Relaxed structures from a DFT study of an O vacancy near the interface of amorphous Al2O3 on amorphous SiO2

They can include metastable forms and reference structures, such as a clean host or a free molecule. Learned potentials proposed many of the starting structures, and made any amorphous part.

A periodic cell (Al52O147Si35), relaxed in r2SCAN:
234
Lattice="11 0 0 0 11 0 0 0 24.3453" pbc="T T T"
Al 2.387 8.452 0.029
Al 2.797 2.653 0.065
O 2.916 6.341 0.214
Si 7.152 7.395 0.233
O 1.124 1.934 0.329
Si 8.973 5.172 0.399
O 4.191 8.755 0.389
Al 6.06 4.737 0.566
O 2.333 10.289 0.586
Al 0.852 0.24 0.758
Al 10.626 2.833 0.753
O 9.491 1.613 1.149
O 7.733 4.358 1.147
O 6.117 6.501 1.169
Al 9.882 7.783 1.218
O 8.118 8.295 1.233
O 9.637 6.04 1.65
Al 3.824 10.132 1.56
O 5.006 0.424 1.699
O 1.836 8.002 1.679
O 2.828 3.412 1.76
Al 2.437 6.378 1.92
O 5.524 4.092 2.102
O 0.013 3.559 2.336
Al 8.544 1.284 2.518
O 0.663 10.911 2.53
O 10.527 8.578 2.591
O 7.492 10.863 2.683
Al 7.449 9.119 2.794
Al 4.172 3.409 2.865
Al 5.516 6.786 2.882
O 5.855 8.469 2.946
Al 1.28 9.223 2.857
Al 7.237 4.111 2.978
Al 10.401 5.131 2.993
O 1.364 5.472 3.014
O 7.157 2.29 3.117
Al 1.606 3.597 3.082
O 3.766 6.442 3.138
O 3.097 9.874 3.15
Al 5.935 0.912 3.198
O 8.85 4.378 3.682
O 4.554 2.024 3.846
O 9.627 1.363 3.944
O 6.412 5.6 3.921
Al 0.343 0.887 3.951
O 1.681 2.033 4.022
O 8.412 8.405 4.068
O 3.078 4.026 4.216
O 10.246 6.275 4.31
Al 10.218 8.01 4.312
O 1.008 8.555 4.492
O 5.59 10.802 4.62
Al 3.04 5.769 4.705
Al 3.917 10.222 4.658
Al 3.213 2.22 5.077
Al 9.183 5.192 5.332
Al 9.398 2.391 5.375
O 10.853 3.363 5.401
O 0.263 10.887 5.46
O 3.034 0.452 5.628
O 3.58 8.745 5.597
Al 6.243 5.931 5.744
O 4.402 5.703 5.784
Al 7.901 8.217 5.776
O 8.361 3.66 6.038
O 8.034 6.391 5.974
Al 1.885 8.298 5.951
O 1.985 6.543 6.072
O 7.979 10.041 6.094
Al 6.501 0.029 6.186
O 6.123 7.712 6.165
O 9.855 8.352 6.167
Al 9.696 10.435 6.422
Al 1.605 0.111 6.601
O 6.542 1.664 6.606
O 9.504 1.247 6.707
O 3.488 2.986 6.677
O 10.311 5.489 6.734
Al 4.739 8.499 6.892
Al 10.966 3.924 7.032
O 6.093 4.599 7.013
Al 7.107 3.167 7.141
O 5.59 9.993 7.227
Al 4.33 4.57 7.254
O 1.693 9.472 7.343
Al 9.815 6.927 7.601
O 1.277 1.443 7.691
O 1.535 4.227 7.687
Al 1.824 5.942 7.816
O 10.116 10.486 8.167
Al 10.506 1.31 8.321
Al 2.507 2.809 8.264
O 3.529 5.887 8.313
O 10.117 3.103 8.371
O 0.467 6.979 8.442
O 8.751 8.126 8.498
O 3.998 8.749 8.519
O 8.711 5.699 8.744
O 7.352 3.3 8.946
O 4.235 3.619 8.955
Al 2.427 9.371 9.015
Al 5.698 9.625 8.978
Al 8.917 9.721 9.205
Al 8.972 4.05 9.342
O 7.308 10.412 9.294
Al 7.738 7.005 9.4
O 6.217 7.932 9.611
O 5.035 0.126 9.702
Al 5.818 3.656 9.818
O 1.912 2.719 9.944
O 2.413 10.854 9.96
Al 3.697 5.341 10.123
O 10.821 1.029 10.167
O 1.744 5.449 10.161
Al 0.672 6.878 10.227
O 1.887 8.207 10.305
O 5.601 5.298 10.372
Al 6.652 0.659 10.496
Al 1.564 1.229 10.821
O 9.495 9.869 10.819
O 8.278 1.235 10.91
O 9.791 4.153 10.882
O 5.895 2.414 11.09
O 7.769 6.743 11.132
O 3.992 6.869 11.116
Al 4.015 10.83 11.107
Si 9.633 0.416 11.193
Al 5.849 6.978 11.21
O 10.307 7.25 11.167
Al 1.496 3.955 11.275
Si 2.921 7.981 11.623
O 3.309 4.152 11.672
O 3.681 9.322 11.872
O 5.798 10.926 11.927
O 3.058 0.965 12.075
Si 9.046 7.072 12.14
O 0.924 2.36 12.197
O 7.588 3.983 12.197
Si 9.171 4.285 12.377
Si 6.427 2.972 12.582
O 0.892 4.955 12.604
O 10.168 0.611 12.706
O 1.983 7.378 12.771
O 6.006 7.778 12.773
O 9.253 5.747 13.038
O 8.575 8.243 13.146
Si 10.764 1.996 13.316
O 5.307 3.885 13.312
Si 3.699 4.034 13.269
O 9.709 3.186 13.399
Si 6.089 0.253 13.488
O 6.849 1.701 13.493
Si 1.63 5.985 13.57
Si 3.228 1.107 13.711
Si 7.074 8.418 13.791
O 3.112 2.696 13.995
O 3.068 5.317 14.034
O 6.9 10.027 14.103
O 4.649 0.502 14.177
O 2.13 0.225 14.487
O 0.677 6.414 14.778
O 0.131 1.731 14.856
O 6.998 7.734 15.254
Si 1.043 0.643 15.621
Si 10.979 6.526 16.214
O 0.234 10.378 16.169
O 9.797 5.434 16.436
O 10.335 7.998 16.443
O 1.787 1.339 16.848
Si 6.846 7.845 16.854
O 1.134 6.29 17.306
O 5.387 7.286 17.28
Si 10.676 9.339 17.279
O 7.078 9.422 17.3
O 7.793 6.731 17.544
O 8.163 1.189 17.622
O 1.662 3.753 17.733
Si 8.829 5.517 17.744
O 8.173 4.016 17.939
O 3.199 8.324 17.958
O 9.427 9.967 18.068
Si 7.948 10.589 18.086
Si 1.815 2.223 18.18
Si 1.84 5.252 18.302
O 3.402 5.689 18.321
Si 4.209 7.11 18.34
O 0.701 8.974 18.459
Si 7.988 2.53 18.597
O 3.245 2.006 18.908
O 9.732 6.055 18.983
Si 2.189 8.981 19.028
O 0.692 1.693 19.25
O 6.488 2.284 19.201
O 2.595 10.5 19.293
O 7.244 10.767 19.549
O 1.091 5.264 19.749
O 9.01 2.475 19.879
O 4.713 7.264 19.892
Si 3.283 0.779 19.969
Si 6.3 0.961 20.146
O 4.796 0.416 20.258
Si 10.638 5.768 20.295
O 2.327 8.093 20.378
Si 0.738 1.408 20.869
O 9.69 4.749 21.113
Si 3.654 7.507 21.11
O 2.323 1.198 21.233
Si 9.541 3.175 21.259
O 10.869 0.163 21.404
O 10.934 6.918 21.354
O 6.625 1.374 21.638
O 0.046 2.665 21.602
O 3.363 6.171 21.96
O 4.269 8.629 22.105
O 9.835 9.009 22.195
O 8.53 2.871 22.479
Si 10.976 7.917 22.609
Si 9.998 10.544 22.645
O 8.577 0.275 22.88
Si 7.622 1.583 22.874
O 1.489 8.401 22.921
Si 3.447 5.32 23.34
O 2.537 4.015 23.359
Si 5.072 9.174 23.374
O 5.202 10.735 23.414
O 6.46 8.334 23.507
O 4.998 4.9 23.611
O 8.05 6.226 23.871
O 10.499 7.343 24.044
O 10.744 10.48 24.066
O 6.694 1.917 24.157
O 10.079 4.212 24.176
Al 5.067 1.226 24.329

A periodic cell (Al52O147Si35), relaxed in r2SCAN:
234
Lattice="11 0 0 0 11 0 0 0 24.3453" pbc="T T T"
Al 2.388 8.564 0.027
O 0.993 1.95 0.203
O 2.975 6.463 0.205
Si 7.079 7.379 0.271
Si 8.891 5.175 0.41
O 4.18 8.938 0.454
O 2.283 10.436 0.534
Al 5.985 4.71 0.567
Al 0.729 0.277 0.741
Al 10.538 2.832 0.78
O 9.438 1.563 1.147
O 7.66 4.36 1.157
O 6.027 6.476 1.186
Al 9.836 7.78 1.212
O 8.062 8.282 1.251
Al 3.732 10.357 1.545
O 9.564 6.05 1.636
O 4.843 0.82 1.724
O 2.764 3.202 1.71
O 1.856 8.108 1.665
Al 2.418 6.459 1.898
O 5.437 3.904 2.01
Al 4.291 2.637 2.276
O 10.967 3.46 2.383
Al 8.514 1.253 2.539
O 0.58 10.918 2.506
O 10.515 8.549 2.582
O 1.265 5.444 2.697
O 7.398 10.85 2.674
Al 7.417 9.089 2.82
Al 10.395 5.107 2.922
Al 5.434 6.77 2.911
Al 1.234 9.259 2.86
Al 7.163 4.093 2.984
O 5.836 8.437 2.987
Al 1.626 3.598 3.058
O 3.086 10.018 3.141
O 7.151 2.273 3.162
O 3.681 6.475 3.187
Al 5.97 0.92 3.348
O 8.808 4.393 3.64
O 1.7 1.967 3.938
O 4.533 2.046 3.902
O 6.337 5.548 3.887
Al 0.319 0.91 3.952
O 9.572 1.304 3.97
O 8.422 8.391 4.065
O 10.294 6.223 4.282
Al 10.226 7.962 4.305
O 2.738 4.079 4.392
O 1.007 8.561 4.481
Al 3.877 10.306 4.689
O 5.589 10.783 4.673
Al 3.057 5.743 4.766
Al 3.152 2.359 5.053
Al 9.181 5.156 5.288
Al 9.372 2.32 5.42
O 10.854 3.228 5.436
O 0.254 10.89 5.464
O 3.579 8.793 5.582
O 3.021 0.522 5.659
Al 6.24 5.899 5.732
O 4.42 5.692 5.816
Al 7.903 8.182 5.771
O 8.024 6.353 5.912
Al 1.891 8.325 5.944
O 8.354 3.63 6.015
O 2.001 6.581 6.094
O 7.99 10 6.102
Al 6.526 -0.001 6.235
O 6.126 7.688 6.159
O 9.862 8.299 6.162
Al 9.708 10.392 6.439
Al 1.6 0.139 6.602
O 6.57 1.643 6.602
O 3.509 2.989 6.718
O 10.301 5.445 6.703
O 9.464 1.19 6.756
Al 4.739 8.492 6.872
Al 10.969 3.885 7.025
O 6.109 4.585 7.027
Al 7.115 3.152 7.145
O 5.608 9.963 7.249
Al 4.346 4.554 7.283
O 1.692 9.488 7.339
Al 9.826 6.883 7.596
O 1.259 1.445 7.714
O 1.523 4.224 7.699
Al 1.833 5.935 7.807
O 10.138 10.439 8.184
Al 10.498 1.281 8.338
Al 2.502 2.808 8.27
O 3.53 5.87 8.327
O 10.111 3.077 8.373
O 0.462 6.942 8.446
O 8.757 8.092 8.493
O 3.994 8.726 8.504
O 8.712 5.67 8.731
O 7.357 3.275 8.954
O 4.245 3.621 8.994
Al 2.431 9.365 9.004
Al 5.703 9.587 8.99
Al 8.929 9.683 9.215
Al 8.978 4.026 9.344
O 7.319 10.378 9.304
Al 7.742 6.975 9.397
O 6.221 7.902 9.613
O 5.046 0.096 9.707
Al 5.833 3.64 9.836
O 1.919 2.709 9.955
O 2.421 10.842 9.963
Al 3.708 5.315 10.128
O 10.822 1.005 10.18
O 1.753 5.433 10.19
Al 0.681 6.857 10.229
O 1.894 8.192 10.292
O 5.623 5.282 10.389
Al 6.66 0.631 10.501
Al 1.569 1.215 10.822
O 9.499 9.842 10.833
O 8.284 1.21 10.918
O 9.794 4.143 10.884
O 5.903 2.393 11.103
O 7.785 6.732 11.131
O 4.003 6.851 11.113
Al 4.019 10.814 11.108
Si 9.636 0.389 11.205
Al 5.858 6.958 11.213
O 10.323 7.234 11.177
Al 1.508 3.94 11.29
Si 2.928 7.963 11.609
O 3.321 4.136 11.687
O 3.686 9.304 11.869
O 5.803 10.908 11.933
O 3.07 0.954 12.077
Si 9.058 7.058 12.144
O 0.929 2.341 12.201
O 7.591 3.971 12.201
Si 9.174 4.272 12.378
Si 6.435 2.956 12.59
O 0.902 4.924 12.632
O 10.171 0.592 12.718
O 1.99 7.357 12.756
O 6.016 7.766 12.771
O 9.261 5.732 13.043
O 8.585 8.224 13.155
Si 10.767 1.983 13.315
O 5.319 3.868 13.329
Si 3.711 4.023 13.281
O 9.707 3.168 13.398
Si 6.097 0.24 13.491
O 6.86 1.686 13.502
Si 1.645 5.973 13.572
Si 3.241 1.097 13.711
Si 7.081 8.407 13.789
O 3.121 2.684 14.005
O 3.083 5.309 14.045
O 6.913 10.016 14.104
O 4.659 0.489 14.184
O 2.138 0.217 14.485
O 0.701 6.429 14.779
O 0.138 1.733 14.858
O 6.984 7.731 15.256
Si 1.065 0.659 15.618
Si 0.003 6.552 16.211
O 0.26 10.406 16.197
O 9.817 5.464 16.433
O 10.355 8.023 16.438
O 1.827 1.381 16.822
Si 6.846 7.869 16.853
O 1.156 6.323 17.309
O 5.394 7.318 17.311
Si 10.68 9.36 17.283
O 7.077 9.452 17.28
O 7.805 6.765 17.542
O 8.168 1.216 17.591
O 1.671 3.79 17.731
Si 8.844 5.554 17.734
O 8.182 4.053 17.917
O 3.184 8.342 17.961
O 9.423 9.99 18.058
Si 7.949 10.619 18.059
Si 1.828 2.255 18.158
Si 1.853 5.285 18.31
O 3.416 5.725 18.366
Si 4.213 7.152 18.366
O 0.686 8.996 18.48
Si 7.996 2.562 18.558
O 3.253 2.055 18.905
O 9.745 6.097 18.973
Si 2.182 9.021 19.022
O 0.704 1.69 19.214
O 6.49 2.318 19.155
O 2.603 10.544 19.237
O 7.243 10.805 19.523
O 9.021 2.503 19.838
O 1.095 5.292 19.75
Si 3.283 0.809 19.94
O 4.708 7.359 19.919
Si 6.296 1.001 20.101
O 4.796 0.444 20.238
Si 10.643 5.804 20.29
O 2.32 8.18 20.4
Si 0.738 1.433 20.837
O 9.675 4.787 21.09
Si 3.641 7.587 21.131
O 2.321 1.204 21.214
Si 9.567 3.209 21.209
O 10.84 0.228 21.412
O 10.956 6.936 21.361
O 0.088 2.734 21.526
O 6.605 1.441 21.594
O 3.356 6.234 21.948
O 9.828 9.031 22.128
O 4.217 8.698 22.174
O 8.582 2.865 22.435
Si 10.956 7.949 22.607
Si 9.957 10.556 22.617
O 8.522 0.273 22.841
Si 7.627 1.62 22.816
O 1.459 8.452 22.943
Si 3.425 5.404 23.339
O 2.436 4.151 23.367
Si 5.063 9.238 23.418
O 5.25 10.798 23.428
O 6.404 8.341 23.549
O 4.953 4.897 23.583
O 7.972 6.226 23.877
O 10.439 7.376 24.024
Al 5.033 1.382 24.093
O 6.674 2.019 24.068
O 10.663 10.454 24.055
O 10 4.207 24.204
Al 2.624 2.706 24.289

A periodic cell (Al52O147Si35), relaxed in r2SCAN:
234
Lattice="11 0 0 0 11 0 0 0 24.3453" pbc="T T T"
Al 2.177 8.922 0.01
O 0.947 1.995 0.153
O 3.115 6.194 0.331
Si 7.044 7.42 0.28
O 4 9.084 0.34
Si 8.863 5.231 0.412
Al 5.969 4.743 0.575
O 2.126 10.631 0.625
Al 10.559 2.914 0.759
Al 0.444 0.414 0.863
O 9.664 1.46 1.212
O 7.65 4.39 1.153
O 6.013 6.494 1.192
Al 9.84 7.809 1.181
O 8.064 8.32 1.228
Al 3.652 10.471 1.528
O 9.539 6.09 1.642
O 1.831 8.155 1.581
O 4.853 0.843 1.716
O 2.747 3.178 1.683
Al 2.426 6.504 1.875
O 5.431 3.928 2.017
Al 4.285 2.658 2.261
O 10.958 3.517 2.371
Al 8.564 1.252 2.551
O 10.514 8.549 2.569
O 0.507 10.93 2.605
O 1.264 5.493 2.7
O 7.43 10.869 2.659
Al 7.425 9.108 2.806
Al 1.222 9.284 2.848
Al 10.396 5.161 2.92
Al 5.413 6.804 2.912
O 5.839 8.467 2.95
Al 1.634 3.637 3.032
Al 7.16 4.12 2.979
O 7.181 2.29 3.102
O 3.069 10.045 3.124
O 3.66 6.555 3.212
Al 5.988 0.942 3.322
O 8.803 4.428 3.641
O 1.704 2.003 3.924
O 4.545 2.066 3.888
O 6.327 5.577 3.885
Al 0.316 0.956 4.029
O 9.559 1.327 4.013
O 8.419 8.406 4.059
O 10.29 6.248 4.295
Al 10.225 7.986 4.299
O 2.756 4.11 4.365
O 1.004 8.582 4.471
Al 3.877 10.334 4.666
O 5.596 10.802 4.651
Al 3.054 5.776 4.758
Al 3.156 2.388 5.038
Al 9.167 5.179 5.287
Al 9.36 2.308 5.48
O 10.88 3.15 5.485
O 0.255 10.91 5.513
O 3.019 0.544 5.646
O 3.578 8.824 5.567
Al 6.229 5.922 5.729
O 4.412 5.714 5.821
Al 7.903 8.198 5.765
O 8.018 6.371 5.926
Al 1.893 8.347 5.933
O 8.364 3.649 6.027
O 1.999 6.604 6.093
O 6.122 7.715 6.138
O 7.994 10.01 6.103
Al 6.532 0.015 6.219
O 9.862 8.313 6.163
Al 9.713 10.385 6.47
Al 1.62 0.15 6.624
O 6.585 1.665 6.562
O 3.504 3.008 6.709
O 10.305 5.439 6.693
O 9.439 1.177 6.81
Al 4.74 8.523 6.855
Al 10.973 3.881 7.041
O 6.106 4.601 7.02
Al 7.111 3.17 7.144
O 5.612 9.989 7.245
Al 4.345 4.567 7.28
O 1.708 9.492 7.343
Al 9.828 6.876 7.596
O 1.273 1.447 7.74
O 1.526 4.234 7.709
Al 1.837 5.946 7.798
O 10.159 10.425 8.209
Al 2.508 2.817 8.276
O 3.527 5.871 8.334
Al 10.507 1.276 8.362
O 10.119 3.076 8.392
O 0.463 6.934 8.45
O 8.769 8.087 8.503
O 4.008 8.729 8.495
O 8.717 5.664 8.731
O 7.353 3.276 8.952
O 4.249 3.617 8.99
Al 2.443 9.361 9.007
Al 5.716 9.585 8.986
Al 8.944 9.674 9.235
O 7.333 10.37 9.31
Al 8.978 4.021 9.353
Al 7.75 6.97 9.401
O 6.229 7.898 9.615
O 5.06 0.09 9.711
Al 5.83 3.631 9.844
O 1.927 2.71 9.963
O 2.434 10.836 9.966
Al 3.709 5.315 10.134
O 10.834 0.999 10.198
O 1.759 5.431 10.208
Al 0.687 6.852 10.233
O 1.903 8.186 10.293
O 5.625 5.274 10.395
Al 6.672 0.621 10.509
Al 1.584 1.212 10.826
O 8.294 1.206 10.924
O 9.791 4.138 10.895
O 9.504 9.838 10.855
O 5.914 2.383 11.11
O 7.792 6.723 11.136
O 4.011 6.85 11.114
Al 4.03 10.806 11.109
Si 9.645 0.385 11.222
Al 5.866 6.95 11.218
O 10.329 7.229 11.183
Al 1.519 3.934 11.301
Si 2.934 7.958 11.614
O 3.333 4.127 11.694
O 3.689 9.3 11.875
O 5.815 10.893 11.939
O 3.087 0.955 12.072
O 0.941 2.333 12.211
O 7.598 3.959 12.222
Si 9.064 7.051 12.15
Si 9.18 4.265 12.392
Si 6.444 2.939 12.601
O 0.913 4.912 12.646
O 10.175 0.592 12.736
O 2 7.346 12.76
O 6.02 7.747 12.781
O 9.268 5.727 13.052
O 8.587 8.215 13.163
Si 10.781 1.98 13.33
O 5.326 3.845 13.342
Si 3.72 4.008 13.289
O 9.723 3.167 13.413
Si 6.101 0.221 13.5
O 6.869 1.666 13.509
Si 1.662 5.963 13.579
Si 3.244 1.085 13.708
Si 7.083 8.387 13.803
O 3.123 2.671 14.012
O 3.1 5.299 14.05
O 6.906 9.994 14.122
O 4.66 0.477 14.186
O 2.133 0.191 14.456
O 0.728 6.415 14.793
O 0.16 1.729 14.871
O 6.996 7.702 15.267
Si 1.071 0.622 15.606
Si 0.028 6.503 16.226
O 0.24 10.377 16.169
O 9.831 5.425 16.423
O 10.395 7.976 16.469
O 1.866 1.299 16.817
Si 6.855 7.812 16.867
O 1.169 6.224 17.324
O 5.414 7.223 17.315
Si 10.7 9.335 17.281
O 7.075 9.395 17.31
O 7.834 6.721 17.55
O 8.187 1.16 17.586
Si 8.864 5.501 17.729
O 1.621 3.679 17.785
O 8.205 3.998 17.896
O 3.171 8.19 17.923
O 9.433 9.935 18.063
Si 7.96 10.567 18.069
Si 1.828 2.139 18.175
Si 1.861 5.183 18.325
O 3.435 5.591 18.349
Si 4.219 7.028 18.354
Si 8.023 2.513 18.545
O 0.73 9.022 18.473
O 3.249 1.981 18.938
O 9.765 6.013 18.982
Si 2.232 8.939 18.991
O 6.516 2.283 19.14
O 0.72 1.483 19.199
O 2.78 10.426 19.181
O 7.268 10.773 19.537
O 9.05 2.458 19.826
O 1.123 5.235 19.774
Si 3.328 0.715 19.947
O 4.702 7.253 19.905
Si 6.339 0.985 20.114
O 4.844 0.45 20.309
Si 10.663 5.731 20.3
O 2.327 8.104 20.376
Si 0.759 1.314 20.836
O 9.705 4.715 21.117
Si 3.659 7.551 21.127
O 2.326 1.02 21.212
Si 9.644 3.128 21.195
O 0.192 2.697 21.426
O 10.964 6.883 21.355
O 10.8 0.204 21.5
O 6.701 1.466 21.582
O 3.392 6.256 22.029
O 4.251 8.751 22.055
O 9.805 8.966 22.138
O 8.764 2.696 22.474
Si 10.957 7.9 22.589
Si 9.932 10.472 22.675
Si 7.685 1.551 22.836
O 8.486 0.149 22.93
O 1.443 8.488 22.89
O 2.512 4.055 23.256
Si 3.494 5.316 23.354
Si 4.992 9.289 23.361
O 5.258 10.84 23.362
O 5.043 4.806 23.51
O 6.308 8.374 23.601
O 7.953 6.284 23.877
O 10.482 7.331 24.022
Al 5.078 1.406 24.074
O 6.751 1.975 24.089
O 10.65 10.338 24.119
O 9.954 4.25 24.194
Al 2.616 2.661 24.259

A periodic cell (Al52O147Si35), relaxed in r2SCAN:
234
Lattice="11 0 0 0 11 0 0 0 24.3453" pbc="T T T"
Al 2.775 2.598 0.022
Al 2.19 8.805 0.001
O 1.063 1.967 0.249
Si 7.1 7.423 0.242
O 3.055 6.117 0.333
O 4.008 8.922 0.305
Si 8.94 5.224 0.394
Al 6.044 4.758 0.566
Al 10.636 2.903 0.73
O 2.154 10.493 0.653
Al 0.532 0.373 0.864
O 7.721 4.383 1.144
O 9.715 1.485 1.209
O 6.082 6.512 1.177
Al 9.874 7.819 1.173
O 8.102 8.322 1.208
Al 3.712 10.291 1.527
O 9.612 6.082 1.641
O 1.803 8.065 1.59
O 5.006 0.464 1.675
O 2.805 3.306 1.741
Al 2.444 6.452 1.898
O 5.51 4.097 2.095
O 10.993 3.594 2.324
Al 8.587 1.274 2.522
O 10.516 8.581 2.568
O 0.575 10.935 2.619
O 7.511 10.873 2.659
Al 4.158 3.385 2.825
Al 7.454 9.129 2.782
Al 1.252 9.262 2.838
Al 5.491 6.81 2.892
O 5.866 8.482 2.942
Al 1.607 3.624 3.046
Al 7.229 4.132 2.971
Al 10.399 5.177 2.972
O 1.361 5.502 2.964
O 7.186 2.3 3.055
O 3.067 9.928 3.127
Al 5.951 0.927 3.174
O 3.737 6.535 3.169
O 8.843 4.417 3.669
O 4.566 2.033 3.843
O 6.391 5.611 3.918
Al 0.327 0.937 4.026
O 9.599 1.38 3.986
O 1.673 2.073 4.029
O 8.416 8.418 4.06
O 3.087 4.055 4.171
O 10.258 6.29 4.313
Al 10.216 8.025 4.299
O 1.002 8.578 4.472
Al 3.914 10.249 4.631
O 5.597 10.813 4.597
Al 3.047 5.791 4.692
Al 3.213 2.244 5.066
Al 9.176 5.203 5.321
Al 9.368 2.377 5.431
O 10.842 3.311 5.441
O 0.258 10.908 5.504
O 3.033 0.472 5.619
O 3.578 8.772 5.571
Al 6.234 5.942 5.741
O 4.394 5.716 5.788
Al 7.897 8.226 5.765
Al 1.884 8.318 5.928
O 8.344 3.676 6.035
O 8.029 6.401 5.969
O 1.982 6.563 6.058
O 7.977 10.044 6.093
Al 6.501 0.038 6.171
O 6.119 7.726 6.151
O 9.855 8.36 6.165
Al 9.695 10.422 6.448
Al 1.62 0.121 6.617
O 6.544 1.679 6.577
O 3.476 3.01 6.665
O 10.308 5.486 6.723
O 9.471 1.232 6.755
Al 4.735 8.521 6.869
Al 10.958 3.922 7.047
O 6.085 4.615 7.018
Al 7.092 3.179 7.141
O 5.588 10.011 7.218
Al 4.323 4.582 7.253
O 1.703 9.473 7.338
Al 9.812 6.923 7.597
O 1.28 1.448 7.708
O 1.527 4.237 7.694
Al 1.819 5.953 7.793
O 10.129 10.47 8.188
Al 10.505 1.303 8.339
Al 2.503 2.82 8.267
O 3.516 5.887 8.316
O 10.112 3.1 8.386
O 0.463 6.972 8.441
O 8.755 8.119 8.503
O 4.003 8.747 8.503
O 8.709 5.69 8.741
O 7.34 3.297 8.946
O 4.228 3.614 8.95
Al 2.432 9.365 9.011
Al 5.703 9.619 8.969
Al 8.923 9.71 9.219
O 7.313 10.403 9.293
Al 8.963 4.043 9.351
Al 7.739 6.997 9.399
O 6.219 7.925 9.608
O 5.04 0.118 9.7
Al 5.807 3.647 9.822
O 1.909 2.718 9.949
O 2.417 10.848 9.956
Al 3.687 5.339 10.126
O 10.822 1.02 10.18
O 1.741 5.444 10.182
Al 0.67 6.871 10.226
O 1.887 8.202 10.299
O 5.593 5.29 10.373
Al 6.655 0.648 10.498
Al 1.568 1.224 10.823
O 9.49 9.862 10.836
O 8.28 1.23 10.909
O 9.785 4.146 10.889
O 5.896 2.404 11.093
O 7.767 6.732 11.131
O 3.991 6.868 11.111
Al 4.018 10.822 11.104
Si 9.631 0.409 11.205
Al 5.847 6.97 11.207
O 10.305 7.243 11.168
Al 1.497 3.947 11.284
Si 2.918 7.976 11.62
O 3.312 4.142 11.675
O 3.675 9.318 11.873
O 5.8 10.912 11.926
O 3.065 0.963 12.068
Si 9.043 7.063 12.142
O 0.925 2.348 12.204
O 7.588 3.971 12.21
Si 9.171 4.276 12.386
Si 6.428 2.957 12.587
O 0.894 4.936 12.62
O 10.16 0.607 12.718
O 1.983 7.365 12.764
O 6 7.766 12.771
O 9.254 5.74 13.043
O 8.568 8.23 13.149
Si 10.767 1.989 13.326
O 5.308 3.866 13.32
Si 3.701 4.021 13.272
O 9.714 3.181 13.411
Si 6.086 0.237 13.489
O 6.851 1.684 13.494
Si 1.639 5.974 13.57
Si 3.226 1.096 13.706
Si 7.066 8.401 13.794
O 3.108 2.684 13.998
O 3.078 5.309 14.034
O 6.891 10.009 14.109
O 4.646 0.491 14.174
O 2.123 0.204 14.464
O 0.696 6.408 14.782
O 0.137 1.717 14.866
O 6.983 7.71 15.254
Si 1.043 0.609 15.61
O 0.224 10.345 16.148
Si 10.995 6.487 16.217
O 9.807 5.397 16.412
O 10.354 7.956 16.459
O 1.805 1.275 16.844
Si 6.843 7.802 16.857
O 1.142 6.216 17.308
O 5.396 7.219 17.295
Si 10.686 9.309 17.273
O 7.075 9.377 17.312
O 7.808 6.691 17.527
O 8.173 1.144 17.604
Si 8.839 5.474 17.72
O 1.631 3.671 17.767
O 8.185 3.973 17.907
O 3.189 8.225 17.943
O 9.432 9.926 18.064
Si 7.954 10.549 18.081
Si 1.812 2.136 18.191
Si 1.841 5.177 18.308
O 3.41 5.599 18.317
Si 4.21 7.025 18.344
O 0.72 8.97 18.453
Si 8.002 2.491 18.57
O 3.244 1.944 18.922
O 9.742 6 18.963
Si 2.208 8.915 19.018
O 0.704 1.545 19.249
O 6.501 2.253 19.171
O 2.679 10.414 19.284
O 7.263 10.743 19.549
O 1.097 5.216 19.757
O 9.027 2.44 19.852
O 4.701 7.19 19.898
Si 3.308 0.712 19.975
Si 6.323 0.945 20.136
O 4.827 0.399 20.282
Si 10.638 5.718 20.282
O 2.316 8.022 20.366
Si 0.759 1.342 20.883
O 9.681 4.711 21.106
Si 3.653 7.477 21.119
O 2.337 1.095 21.241
Si 9.585 3.129 21.228
O 10.927 6.884 21.327
O 10.858 0.165 21.515
O 0.116 2.671 21.521
O 6.673 1.397 21.612
O 3.379 6.189 22.035
O 4.261 8.677 22.028
O 9.794 8.966 22.161
O 8.645 2.764 22.486
Si 10.946 7.885 22.571
Si 9.959 10.475 22.691
O 8.536 0.191 22.936
Si 7.648 1.543 22.866
O 1.44 8.447 22.869
O 2.593 3.942 23.283
Si 4.997 9.227 23.334
O 5.213 10.781 23.35
Si 3.503 5.25 23.362
O 5.075 4.824 23.538
O 6.351 8.353 23.554
O 8.007 6.267 23.867
O 10.49 7.308 24.012
O 10.671 10.329 24.138
O 6.746 1.901 24.157
O 10.026 4.243 24.164
Al 5.093 1.255 24.291
